Relaxed surfaces of Mn4Sn3 (Pnma)

Miller indices refer to the conventional cell with roughly a = 7.5 Å, b = 5.5 Å, c = 12.8 Å. A slab's termination, or an adsorbate's site, needn't be the most stable one. Unless it was free, the lattice is the bulk crystal's, which may come from another functional.

A (001) slab (16 Mn and 12 Sn atoms, net moment 59.1 μB), relaxed in r2SCAN:
28
Lattice="5.6403 0 0 0 7.5415 0 0 0 25.0507" pbc="T T F"
Mn 4.23 6.382 7.041
Sn 1.41 6.304 7.124
Sn 4.23 1.542 7.344
Mn 2.887 3.963 7.379
Mn 5.574 3.963 7.379
Sn 1.41 2.475 9.122
Mn 2.826 0.016 9.285
Mn 5.634 0.016 9.285
Sn 4.23 5.114 9.618
Sn 1.41 6.03 11.169
Mn 1.41 1.158 11.448
Sn 4.23 1.119 11.487
Mn 0.009 3.583 11.47
Mn 2.811 3.583 11.47
Mn 1.41 4.929 13.603
Sn 4.23 4.889 13.564
Mn 0.009 7.354 13.581
Mn 2.811 7.354 13.581
Sn 1.41 2.259 13.882
Sn 4.23 1.343 15.432
Mn 2.826 3.787 15.766
Mn 5.634 3.787 15.766
Sn 1.41 6.245 15.928
Mn 2.887 0.192 17.672
Mn 5.574 0.192 17.672
Sn 4.23 5.313 17.707
Sn 1.41 2.533 17.926
Mn 4.23 2.611 18.01

A (100) slab (32 Mn and 24 Sn atoms, net moment 118.9 μB), relaxed in r2SCAN:
56
Lattice="5.6403 0 0 0 12.8442 0 0 0 28.6213" pbc="T T F"
Sn 1.41 8.46 7.097
Mn 4.23 4.297 7.311
Sn 1.41 4.291 7.385
Sn 1.41 0.07 7.992
Mn 0.014 10.541 8.495
Mn 2.806 10.541 8.495
Mn 2.821 6.421 8.572
Mn 5.639 6.421 8.572
Mn 2.857 2.343 8.789
Mn 5.603 2.343 8.789
Sn 4.23 12.712 9.639
Mn 1.41 8.477 9.823
Sn 4.23 8.529 9.815
Sn 4.23 4.565 10.144
Sn 1.41 10.938 10.904
Mn 4.23 2.111 11.238
Sn 1.41 6.206 11.23
Sn 1.41 2.166 11.258
Mn 0.004 8.591 12.264
Mn 2.816 8.591 12.264
Mn 2.834 12.839 12.4
Mn 5.626 12.839 12.4
Mn 2.827 4.234 12.59
Mn 5.633 4.234 12.59
Sn 4.23 6.604 13.621
Mn 1.41 10.746 13.578
Sn 4.23 10.667 13.58
Sn 4.23 1.881 13.926
Sn 1.41 8.303 14.696
Sn 1.41 0.181 15.001
Sn 1.41 4.244 15.041
Mn 4.23 4.324 15.043
Mn 0.007 10.657 16.031
Mn 2.813 10.657 16.031
Mn 0.014 6.417 16.221
Mn 2.806 6.417 16.221
Mn 2.824 2.169 16.357
Mn 5.636 2.169 16.357
Mn 1.41 8.533 17.383
Sn 4.23 8.589 17.364
Sn 4.23 12.628 17.391
Sn 4.23 4.516 17.717
Sn 1.41 10.987 18.478
Sn 1.41 2.107 18.806
Mn 4.23 2.055 18.798
Sn 1.41 6.29 18.982
Mn 0.037 8.765 19.832
Mn 2.783 8.765 19.832
Mn 0.001 -0.001 20.05
Mn 2.819 -0.001 20.05
Mn 2.835 4.119 20.126
Mn 5.626 4.119 20.126
Sn 4.23 6.492 20.629
Sn 4.23 10.713 21.236
Mn 1.41 10.719 21.31
Sn 4.23 2.038 21.525

A (103) slab (48 Mn and 36 Sn atoms, net moment 181 μB), relaxed in r2SCAN:
84
Lattice="5.6403 0 0 0 26.0161 0 0 0 24.6023" pbc="T T F"
Mn 1.41 6.085 7.116
Mn 1.41 2.003 7.227
Sn 4.23 1.975 7.233
Sn 4.23 6.108 7.213
Sn 4.23 23.79 7.194
Sn 4.23 19.609 7.251
Sn 4.23 10.543 7.685
Sn 4.23 15.178 7.821
Mn 0.018 8.177 8.471
Mn 2.802 8.177 8.471
Mn 2.871 12.875 8.513
Mn 5.589 12.875 8.513
Mn 0.015 25.92 8.533
Mn 2.806 25.92 8.533
Mn 0.001 4.039 8.552
Mn 2.819 4.039 8.552
Mn 2.852 17.455 8.67
Mn 5.609 17.455 8.67
Mn 2.86 21.735 8.705
Mn 5.601 21.735 8.705
Sn 1.41 10.573 9.177
Sn 1.41 15.167 9.461
Sn 1.41 19.593 9.826
Sn 1.41 6.03 9.924
Mn 4.23 19.511 9.935
Sn 1.41 23.869 9.928
Mn 4.23 23.897 9.915
Sn 1.41 1.982 10.046
Sn 4.23 4.327 10.927
Sn 4.23 8.493 10.917
Mn 1.41 12.793 10.886
Sn 4.23 0.328 11.002
Mn 1.41 8.503 10.984
Sn 4.23 12.767 10.974
Sn 4.23 17.142 11.241
Sn 4.23 21.723 11.487
Mn 0.002 10.618 12.155
Mn 2.819 10.618 12.155
Mn 0.009 14.912 12.166
Mn 2.811 14.912 12.166
Mn 0 6.45 12.301
Mn 2.82 6.45 12.301
Mn 0 19.458 12.301
Mn 2.82 19.458 12.301
Mn 2.822 2.281 12.447
Mn 5.639 2.281 12.447
Mn 2.83 24.004 12.436
Mn 5.631 24.004 12.436
Sn 1.41 17.193 13.115
Sn 1.41 21.774 13.362
Sn 1.41 0.133 13.628
Mn 4.23 4.397 13.619
Sn 1.41 12.571 13.6
Mn 4.23 0.106 13.717
Sn 1.41 4.407 13.685
Sn 1.41 8.572 13.675
Sn 4.23 10.917 14.556
Sn 4.23 6.869 14.679
Mn 1.41 15.019 14.687
Sn 4.23 15.047 14.674
Mn 1.41 19.405 14.667
Sn 4.23 19.322 14.776
Sn 4.23 23.749 15.141
Sn 4.23 2.327 15.425
Mn 0.039 17.181 15.897
Mn 2.781 17.181 15.897
Mn 0.032 21.461 15.933
Mn 2.788 21.461 15.933
Mn 0.051 0.025 16.089
Mn 2.769 0.025 16.089
Mn 2.838 4.723 16.132
Mn 5.623 4.723 16.132
Mn 2.822 8.86 16.051
Mn 5.639 8.86 16.051
Mn 2.835 12.995 16.069
Mn 5.626 12.995 16.069
Sn 1.41 23.738 16.782
Sn 1.41 2.356 16.917
Sn 1.41 6.791 17.389
Sn 1.41 10.925 17.369
Mn 4.23 10.897 17.375
Sn 1.41 15.125 17.408
Sn 1.41 19.307 17.351
Mn 4.23 6.814 17.486

A (102) slab (48 Mn and 36 Sn atoms, net moment 178.7 μB), relaxed in r2SCAN with the first 41 atoms held:
84
Lattice="5.6403 0 0 0 19.8108 0 0 0 29.8332" pbc="T T F"
Mn 0.004 5.445 11.78
Mn 2.816 5.445 11.78
Mn 4.23 18.849 11.943
Sn 4.23 11.987 12.029
Sn 1.41 18.829 12.015
Mn 0.004 9.66 12.646
Mn 2.816 9.66 12.646
Sn 1.41 3.121 12.914
Sn 4.23 16.434 13.104
Sn 4.23 1.234 13.506
Mn 0 14.069 13.545
Mn 2.82 14.069 13.545
Sn 1.41 7.093 13.585
Sn 1.41 11.704 13.986
Sn 4.23 5.207 14.176
Mn 2.824 18.478 14.444
Mn 5.636 18.478 14.444
Mn 1.41 9.29 15.148
Sn 4.23 9.31 15.075
Sn 1.41 16.151 15.061
Mn 2.824 2.883 15.31
Mn 5.636 2.883 15.31
Sn 4.23 13.529 15.937
Mn 1.41 13.597 15.906
Sn 1.41 0.541 16.043
Mn 0 7.035 15.99
Mn 2.82 7.035 15.99
Mn 4.23 0.472 16.074
Mn 0.004 11.187 16.67
Mn 2.816 11.187 16.67
Mn 4.23 4.78 16.832
Sn 1.41 4.76 16.905
Sn 4.23 17.729 16.919
Mn 0.004 15.402 17.536
Mn 2.816 15.402 17.536
Sn 1.41 8.863 17.804
Sn 4.23 2.365 17.994
Mn 0 0 18.435
Mn 2.82 0 18.435
Sn 4.23 6.976 18.395
Sn 1.41 12.835 18.474
Sn 4.23 6.134 7.367
Mn 2.821 3.747 7.901
Mn 5.639 3.747 7.901
Sn 4.23 10.669 8.319
Sn 4.23 15.115 8.548
Sn 1.41 1.299 8.567
Mn 2.874 8.285 8.643
Mn 5.587 8.285 8.643
Sn 1.41 5.943 8.994
Sn 4.23 19.372 9.212
Mn 2.851 12.755 9.558
Mn 5.609 12.755 9.558
Sn 1.41 10.388 10.001
Mn 1.41 3.53 10.279
Sn 4.23 3.55 10.275
Mn 2.871 16.961 10.366
Mn 5.59 16.961 10.366
Mn 1.41 7.847 10.996
Mn 0.012 1.284 11.095
Mn 2.808 1.284 11.095
Sn 4.23 7.791 11.058
Sn 1.41 14.647 11.106
Mn 4.23 14.548 11.182
Sn 1.41 17.478 18.878
Sn 4.23 10.983 19.077
Mn 2.844 4.503 19.346
Mn 5.617 4.503 19.346
Sn 1.41 2.097 19.763
Mn 1.41 15.017 19.948
Sn 4.23 15.013 19.967
Mn 2.827 8.651 20.172
Mn 5.634 8.651 20.172
Sn 4.23 19.214 20.844
Sn 1.41 6.316 20.982
Mn 2.836 12.762 20.98
Mn 5.625 12.762 20.98
Mn 1.41 19.435 21.003
Mn 4.23 6.295 21.097
Mn 0.062 16.944 21.436
Mn 2.758 16.944 21.436
Mn 4.23 10.444 21.833
Sn 1.41 10.458 21.842
Sn 1.41 14.684 22.632

A (201) slab (48 Mn and 36 Sn atoms, net moment 180.3 μB), relaxed in r2SCAN with the first 36 atoms held:
84
Lattice="5.6403 0 0 0 26.7726 0 0 0 27.0207" pbc="T T F"
Sn 1.41 0.911 11.264
Mn 2.824 18.572 11.439
Mn 5.636 18.572 11.439
Sn 1.41 12.228 11.547
Sn 4.23 21.137 11.764
Mn 2.824 3.196 12.023
Mn 5.636 3.196 12.023
Sn 1.41 23.04 12.303
Mn 0 14.448 12.474
Mn 2.82 14.448 12.474
Sn 4.23 5.857 12.645
Mn 0.004 25.701 12.924
Mn 2.816 25.701 12.924
Sn 1.41 7.76 13.184
Sn 4.23 16.669 13.401
Mn 0.004 10.325 13.508
Mn 2.816 10.325 13.508
Sn 4.23 1.213 13.683
Sn 1.41 19.268 13.802
Mn 4.23 19.325 13.752
Sn 4.23 12.686 14.178
Mn 1.41 12.76 14.19
Mn 0 21.673 14.283
Mn 2.82 21.673 14.283
Mn 4.23 3.812 14.376
Sn 1.41 3.887 14.387
Mn 1.41 24.02 14.814
Sn 4.23 24.077 14.764
Sn 1.41 15.36 14.882
Mn 2.824 6.248 15.057
Mn 5.636 6.248 15.057
Sn 1.41 26.677 15.165
Sn 4.23 8.813 15.382
Mn 2.824 17.644 15.641
Mn 5.636 17.644 15.641
Sn 1.41 10.715 15.921
Mn 4.23 1.692 7.003
Sn 1.41 1.779 7.068
Mn 2.895 4.012 7.888
Mn 5.566 4.012 7.888
Sn 1.41 24.371 7.955
Sn 4.23 6.702 8.125
Sn 1.41 8.634 8.554
Mn 0.002 26.76 8.776
Mn 2.818 26.76 8.776
Mn 2.823 11.083 9.395
Mn 5.637 11.083 9.395
Sn 4.23 2.169 9.812
Sn 1.41 20.384 9.918
Mn 0.01 22.748 9.891
Mn 2.81 22.748 9.891
Sn 4.23 13.405 10.135
Sn 1.41 4.826 10.16
Mn 4.23 4.835 10.18
Mn 4.23 16.16 10.543
Sn 4.23 25.065 10.546
Mn 0.012 7.208 10.638
Mn 2.808 7.208 10.638
Mn 1.41 25.104 10.564
Sn 1.41 16.263 10.82
Mn 1.41 9.534 11.198
Sn 4.23 9.543 11.216
Mn 2.821 2.088 16.103
Mn 5.64 2.088 16.103
Sn 4.23 20.256 16.385
Mn 0.044 13.267 16.576
Mn 2.777 13.267 16.576
Sn 4.23 15.608 16.827
Sn 1.41 22.094 16.814
Sn 4.23 4.302 17.051
Mn 0.078 24.829 17.072
Mn 2.742 24.829 17.072
Sn 1.41 7.029 17.338
Mn 4.23 7.02 17.338
Sn 4.23 0.273 17.808
Mn 1.41 0.404 18.038
Mn 2.823 9.376 17.97
Mn 5.638 9.376 17.97
Sn 1.41 3.145 18.429
Mn 1.41 11.792 18.535
Sn 4.23 11.765 18.451
Mn 0.016 5.455 19.148
Mn 2.804 5.455 19.148
Sn 4.23 7.783 19.954
